Relaxed structures from a DFT study of CH3CH(CH3)OH adsorbed on Al-terminated γ-TiAl(110)

They can include metastable forms and reference structures, such as a clean host or a free molecule. Learned potentials proposed many of the starting structures, and made any amorphous part.

A slab (Al48C3H8OTi36), relaxed in rev-vdW-DF2 with the first 48 atoms held:
96
Lattice="12.1905 0 0 -4.0635 11.2331 0 0 0 27.5" pbc="T T F"
Al 0 1.404 6
Al 4.064 1.404 6
Al 8.127 1.404 6
Al 0 4.212 6
Al 4.064 4.212 6
Al 8.127 4.212 6
Al 0 7.021 6
Al 4.064 7.021 6
Al 8.127 7.021 6
Al 0 9.829 6
Al 4.064 9.829 6
Al 8.127 9.829 6
Ti 2.032 0 7.404
Ti 6.095 0 7.404
Ti 10.159 0 7.404
Ti 2.032 2.808 7.404
Ti 6.095 2.808 7.404
Ti 10.159 2.808 7.404
Ti -2.032 5.617 7.404
Ti 2.032 5.617 7.404
Ti 6.095 5.617 7.404
Ti -2.032 8.425 7.404
Ti 2.032 8.425 7.404
Ti 6.095 8.425 7.404
Al 0 1.404 8.808
Al 4.064 1.404 8.808
Al 8.127 1.404 8.808
Al 0 4.212 8.808
Al 4.064 4.212 8.808
Al 8.127 4.212 8.808
Al 0 7.021 8.808
Al 4.064 7.021 8.808
Al 8.127 7.021 8.808
Al 0 9.829 8.808
Al 4.064 9.829 8.808
Al 8.127 9.829 8.808
Ti 2.032 0 10.212
Ti 6.095 0 10.212
Ti 10.159 0 10.212
Ti 2.032 2.808 10.212
Ti 6.095 2.808 10.212
Ti 10.159 2.808 10.212
Ti -2.032 5.617 10.212
Ti 2.032 5.617 10.212
Ti 6.095 5.617 10.212
Ti -2.032 8.425 10.212
Ti 2.032 8.425 10.212
Ti 6.095 8.425 10.212
Al 0 1.404 11.634
Al 4.062 1.401 11.634
Al 8.13 1.407 11.634
Al 0.002 4.215 11.636
Al 4.064 4.207 11.628
Al 8.125 4.219 11.639
Al 0.006 7.02 11.639
Al 4.062 7.021 11.634
Al 8.121 7.02 11.645
Al 0.001 9.827 11.635
Al 4.066 9.833 11.626
Al 8.124 9.822 11.639
Ti 6.094 0.002 13.041
Ti 10.168 0.002 13.041
Ti 2.027 2.804 13.044
Ti 6.102 2.806 13.043
Ti 10.158 2.815 13.048
Ti 2.049 5.617 13.05
Ti 2.042 8.424 13.046
Ti -2.038 11.227 13.048
Ti -2.027 5.622 13.056
Ti 6.062 5.621 13.068
Ti -2.024 8.419 13.055
Ti 6.063 8.418 13.069
Al 4.066 4.186 14.344
Al 4.069 9.853 14.33
Al -0.001 1.404 14.366
Al 4.062 1.398 14.36
Al 8.131 1.407 14.361
Al 0.006 4.215 14.368
Al 8.122 4.219 14.367
Al 0.017 7.02 14.379
Al 8.117 7.019 14.37
Al 0.004 9.829 14.368
Al 8.123 9.82 14.366
Al 4.083 7.026 14.486
H 2.47 6.937 16.311
O 3.451 6.899 16.403
H 5.826 8.05 16.967
H 3.736 9.514 17.264
H 5.78 6.341 17.479
C 3.903 7.4 17.721
C 5.416 7.351 17.714
H 2.237 8.791 17.904
C 3.334 8.783 17.982
H 3.505 6.678 18.454
H 5.795 7.64 18.705
H 3.607 9.108 18.996

A slab (Al48C3H8OTi36), relaxed in rev-vdW-DF2 with the first 48 atoms held:
96
Lattice="12.1905 0 0 -4.0635 11.2331 0 0 0 27.5" pbc="T T F"
Al 0 1.404 6
Al 4.064 1.404 6
Al 8.127 1.404 6
Al 0 4.212 6
Al 4.064 4.212 6
Al 8.127 4.212 6
Al 0 7.021 6
Al 4.064 7.021 6
Al 8.127 7.021 6
Al 0 9.829 6
Al 4.064 9.829 6
Al 8.127 9.829 6
Ti 2.032 0 7.404
Ti 6.095 0 7.404
Ti 10.159 0 7.404
Ti 2.032 2.808 7.404
Ti 6.095 2.808 7.404
Ti 10.159 2.808 7.404
Ti -2.032 5.617 7.404
Ti 2.032 5.617 7.404
Ti 6.095 5.617 7.404
Ti -2.032 8.425 7.404
Ti 2.032 8.425 7.404
Ti 6.095 8.425 7.404
Al 0 1.404 8.808
Al 4.064 1.404 8.808
Al 8.127 1.404 8.808
Al 0 4.212 8.808
Al 4.064 4.212 8.808
Al 8.127 4.212 8.808
Al 0 7.021 8.808
Al 4.064 7.021 8.808
Al 8.127 7.021 8.808
Al 0 9.829 8.808
Al 4.064 9.829 8.808
Al 8.127 9.829 8.808
Ti 2.032 0 10.212
Ti 6.095 0 10.212
Ti 10.159 0 10.212
Ti 2.032 2.808 10.212
Ti 6.095 2.808 10.212
Ti 10.159 2.808 10.212
Ti -2.032 5.617 10.212
Ti 2.032 5.617 10.212
Ti 6.095 5.617 10.212
Ti -2.032 8.425 10.212
Ti 2.032 8.425 10.212
Ti 6.095 8.425 10.212
Al -0.001 1.407 11.635
Al 4.066 1.411 11.641
Al 8.126 1.399 11.628
Al -0.006 4.214 11.64
Al 4.069 4.21 11.643
Al 8.129 4.213 11.632
Al -0.002 7.017 11.637
Al 4.064 7.014 11.637
Al 8.129 7.026 11.629
Al 0.001 9.831 11.634
Al 4.061 9.825 11.633
Al 8.129 9.831 11.633
Ti 2.034 0.007 13.048
Ti 6.09 -0.001 13.044
Ti 10.142 2.809 13.044
Ti -2.021 8.432 13.041
Ti 2.028 8.419 13.047
Ti 6.088 8.425 13.042
Ti 6.099 11.226 13.038
Ti 2.018 2.814 13.059
Ti 6.132 2.813 13.068
Ti 2.029 5.609 13.057
Ti 6.119 5.612 13.055
Ti 10.134 5.617 13.062
Al 8.133 1.377 14.342
Al 8.13 7.048 14.339
Al -0.011 1.405 14.367
Al 4.068 1.413 14.366
Al -0.027 4.213 14.377
Al 4.078 4.211 14.37
Al -0.005 7.018 14.366
Al 4.065 7.014 14.365
Al 0.001 9.832 14.366
Al 4.061 9.823 14.36
Al 8.128 9.833 14.358
Al 8.141 4.208 14.483
O 8.228 4.189 16.482
H 6.421 3.297 16.705
H 8.783 4.899 16.864
H 6.096 5.735 17.006
C 7.097 3.852 17.378
C 6.432 5.125 17.858
H 8.104 2.062 18.057
C 7.608 2.946 18.48
H 5.556 4.881 18.476
H 7.123 5.723 18.476
H 6.768 2.609 19.105
H 8.324 3.477 19.128

A slab (Al48C3H8OTi36), relaxed in rev-vdW-DF2 with the first 48 atoms held:
96
Lattice="12.1905 0 0 -4.0635 11.2331 0 0 0 27.5" pbc="T T F"
Al 0 1.404 6
Al 4.064 1.404 6
Al 8.127 1.404 6
Al 0 4.212 6
Al 4.064 4.212 6
Al 8.127 4.212 6
Al 0 7.021 6
Al 4.064 7.021 6
Al 8.127 7.021 6
Al 0 9.829 6
Al 4.064 9.829 6
Al 8.127 9.829 6
Ti 2.032 0 7.404
Ti 6.095 0 7.404
Ti 10.159 0 7.404
Ti 2.032 2.808 7.404
Ti 6.095 2.808 7.404
Ti 10.159 2.808 7.404
Ti -2.032 5.617 7.404
Ti 2.032 5.617 7.404
Ti 6.095 5.617 7.404
Ti -2.032 8.425 7.404
Ti 2.032 8.425 7.404
Ti 6.095 8.425 7.404
Al 0 1.404 8.808
Al 4.064 1.404 8.808
Al 8.127 1.404 8.808
Al 0 4.212 8.808
Al 4.064 4.212 8.808
Al 8.127 4.212 8.808
Al 0 7.021 8.808
Al 4.064 7.021 8.808
Al 8.127 7.021 8.808
Al 0 9.829 8.808
Al 4.064 9.829 8.808
Al 8.127 9.829 8.808
Ti 2.032 0 10.212
Ti 6.095 0 10.212
Ti 10.159 0 10.212
Ti 2.032 2.808 10.212
Ti 6.095 2.808 10.212
Ti 10.159 2.808 10.212
Ti -2.032 5.617 10.212
Ti 2.032 5.617 10.212
Ti 6.095 5.617 10.212
Ti -2.032 8.425 10.212
Ti 2.032 8.425 10.212
Ti 6.095 8.425 10.212
Al 0.006 1.403 11.639
Al 4.062 1.405 11.634
Al 8.12 1.404 11.645
Al 0 4.21 11.635
Al 4.066 4.217 11.626
Al 8.124 4.205 11.639
Al -0.001 7.018 11.634
Al 4.066 7.024 11.634
Al 8.127 7.021 11.634
Al 0 9.824 11.628
Al 4.061 9.836 11.639
Al 8.129 9.832 11.637
Ti 2.042 2.808 13.044
Ti 2.03 5.619 13.041
Ti 6.105 5.619 13.04
Ti 10.152 5.611 13.047
Ti -2.036 8.421 13.044
Ti 2.038 8.423 13.043
Ti 6.095 8.432 13.048
Ti 2.05 0.001 13.051
Ti 6.062 0.005 13.068
Ti 10.162 0.005 13.056
Ti 6.063 2.803 13.069
Ti 10.167 2.802 13.055
Al 4.069 4.238 14.329
Al 0.002 9.803 14.344
Al 0.018 1.403 14.378
Al 8.116 1.403 14.371
Al 0.004 4.212 14.367
Al 8.123 4.205 14.365
Al -0.001 7.015 14.36
Al 4.067 7.024 14.361
Al 8.126 7.021 14.366
Al 4.058 9.836 14.368
Al 8.133 9.832 14.368
Al 4.083 1.412 14.488
H 2.474 1.221 16.303
O 3.454 1.26 16.406
H 5.689 2.679 16.959
H 3.432 3.903 17.212
H 5.826 0.982 17.494
C 3.844 1.831 17.715
C 5.353 1.95 17.713
H 2.031 3.026 17.88
C 3.123 3.146 17.95
H 3.525 1.084 18.461
H 5.694 2.289 18.702
H 3.361 3.524 18.955

A slab (Al48C3H8OTi36), relaxed in rev-vdW-DF2 with the first 48 atoms held:
96
Lattice="12.1905 0 0 -4.0635 11.2331 0 0 0 27.5" pbc="T T F"
Al 0 1.404 6
Al 4.064 1.404 6
Al 8.127 1.404 6
Al 0 4.212 6
Al 4.064 4.212 6
Al 8.127 4.212 6
Al 0 7.021 6
Al 4.064 7.021 6
Al 8.127 7.021 6
Al 0 9.829 6
Al 4.064 9.829 6
Al 8.127 9.829 6
Ti 2.032 0 7.404
Ti 6.095 0 7.404
Ti 10.159 0 7.404
Ti 2.032 2.808 7.404
Ti 6.095 2.808 7.404
Ti 10.159 2.808 7.404
Ti -2.032 5.617 7.404
Ti 2.032 5.617 7.404
Ti 6.095 5.617 7.404
Ti -2.032 8.425 7.404
Ti 2.032 8.425 7.404
Ti 6.095 8.425 7.404
Al 0 1.404 8.808
Al 4.064 1.404 8.808
Al 8.127 1.404 8.808
Al 0 4.212 8.808
Al 4.064 4.212 8.808
Al 8.127 4.212 8.808
Al 0 7.021 8.808
Al 4.064 7.021 8.808
Al 8.127 7.021 8.808
Al 0 9.829 8.808
Al 4.064 9.829 8.808
Al 8.127 9.829 8.808
Ti 2.032 0 10.212
Ti 6.095 0 10.212
Ti 10.159 0 10.212
Ti 2.032 2.808 10.212
Ti 6.095 2.808 10.212
Ti 10.159 2.808 10.212
Ti -2.032 5.617 10.212
Ti 2.032 5.617 10.212
Ti 6.095 5.617 10.212
Ti -2.032 8.425 10.212
Ti 2.032 8.425 10.212
Ti 6.095 8.425 10.212
Al -0.005 1.402 11.639
Al 4.07 1.404 11.644
Al 8.129 1.405 11.635
Al 0 4.21 11.636
Al 4.065 4.205 11.638
Al 8.127 4.218 11.628
Al 0.001 7.021 11.634
Al 4.06 7.017 11.633
Al 8.128 7.024 11.635
Al 0.003 9.834 11.638
Al 4.062 9.825 11.628
Al 8.126 9.83 11.637
Ti 10.149 2.809 13.045
Ti -2.022 5.62 13.044
Ti 2.033 5.609 13.046
Ti 6.084 5.62 13.04
Ti 2.026 8.422 13.04
Ti 6.093 8.421 13.042
Ti 6.079 11.232 13.048
Ti 2.03 0.003 13.057
Ti 6.124 0.004 13.064
Ti 2.027 2.8 13.055
Ti 6.124 2.804 13.069
Ti -2.025 8.43 13.05
Al 8.123 4.242 14.333
Al 4.058 9.806 14.347
Al -0.017 1.401 14.378
Al 4.075 1.403 14.374
Al -0.002 4.208 14.37
Al 4.066 4.206 14.366
Al 0.004 7.02 14.366
Al 4.058 7.015 14.361
Al 8.127 7.025 14.359
Al 0.009 9.834 14.368
Al 8.121 9.829 14.368
Al 8.096 1.405 14.477
H 9.72 1.181 16.189
O 8.757 1.294 16.392
H 8.812 3.308 16.94
H 6.467 2.462 16.975
C 8.581 2.338 17.425
C 7.127 2.292 17.84
H 10.601 2.093 18.181
H 6.883 1.316 18.285
C 9.564 2.072 18.548
H 6.929 3.08 18.58
H 9.369 1.093 19.009
H 9.466 2.849 19.319

A slab (Al48C3H8OTi36), relaxed in rev-vdW-DF2 with the first 48 atoms held:
96
Lattice="12.1905 0 0 -4.0635 11.2331 0 0 0 27.5" pbc="T T F"
Al 0 1.404 6
Al 4.064 1.404 6
Al 8.127 1.404 6
Al 0 4.212 6
Al 4.064 4.212 6
Al 8.127 4.212 6
Al 0 7.021 6
Al 4.064 7.021 6
Al 8.127 7.021 6
Al 0 9.829 6
Al 4.064 9.829 6
Al 8.127 9.829 6
Ti 2.032 0 7.404
Ti 6.095 0 7.404
Ti 10.159 0 7.404
Ti 2.032 2.808 7.404
Ti 6.095 2.808 7.404
Ti 10.159 2.808 7.404
Ti -2.032 5.617 7.404
Ti 2.032 5.617 7.404
Ti 6.095 5.617 7.404
Ti -2.032 8.425 7.404
Ti 2.032 8.425 7.404
Ti 6.095 8.425 7.404
Al 0 1.404 8.808
Al 4.064 1.404 8.808
Al 8.127 1.404 8.808
Al 0 4.212 8.808
Al 4.064 4.212 8.808
Al 8.127 4.212 8.808
Al 0 7.021 8.808
Al 4.064 7.021 8.808
Al 8.127 7.021 8.808
Al 0 9.829 8.808
Al 4.064 9.829 8.808
Al 8.127 9.829 8.808
Ti 2.032 0 10.212
Ti 6.095 0 10.212
Ti 10.159 0 10.212
Ti 2.032 2.808 10.212
Ti 6.095 2.808 10.212
Ti 10.159 2.808 10.212
Ti -2.032 5.617 10.212
Ti 2.032 5.617 10.212
Ti 6.095 5.617 10.212
Ti -2.032 8.425 10.212
Ti 2.032 8.425 10.212
Ti 6.095 8.425 10.212
Al 0.002 1.403 11.632
Al 4.057 1.402 11.64
Al 8.132 1.407 11.643
Al 0.001 4.218 11.628
Al 4.062 4.209 11.635
Al 8.129 4.206 11.64
Al 0.002 7.024 11.633
Al 4.064 7.022 11.633
Al 8.124 7.016 11.634
Al -0.002 9.833 11.637
Al 4.065 9.836 11.637
Al 8.127 9.824 11.629
Ti 2.015 2.807 13.045
Ti 2.041 5.623 13.039
Ti 6.089 5.61 13.048
Ti 10.155 5.617 13.045
Ti -2.028 8.418 13.041
Ti 2.035 8.433 13.046
Ti 6.088 8.423 13.043
Ti 2.006 0 13.062
Ti 6.092 0.007 13.057
Ti 10.183 0.005 13.054
Ti 6.083 2.802 13.059
Ti 10.194 2.805 13.067
Al 0.009 4.24 14.341
Al 8.127 9.802 14.34
Al 4.037 1.403 14.377
Al 8.141 1.406 14.37
Al 4.052 4.209 14.368
Al 8.129 4.206 14.366
Al 0.006 7.026 14.36
Al 4.063 7.023 14.365
Al 8.121 7.013 14.36
Al -0.005 9.831 14.365
Al 4.068 9.837 14.365
Al 0.012 1.41 14.483
O 0.088 1.438 16.484
H 10.434 2.255 16.686
H 0.664 0.748 16.872
H 6.141 11.042 17
C 11.126 1.733 17.368
C 10.51 0.436 17.85
H -0.144 3.57 18.045
H 9.62 0.649 18.46
C -0.601 2.665 18.469
H 7.156 11.103 18.477
H 0.134 2.171 19.124
H 10.73 2.966 19.087
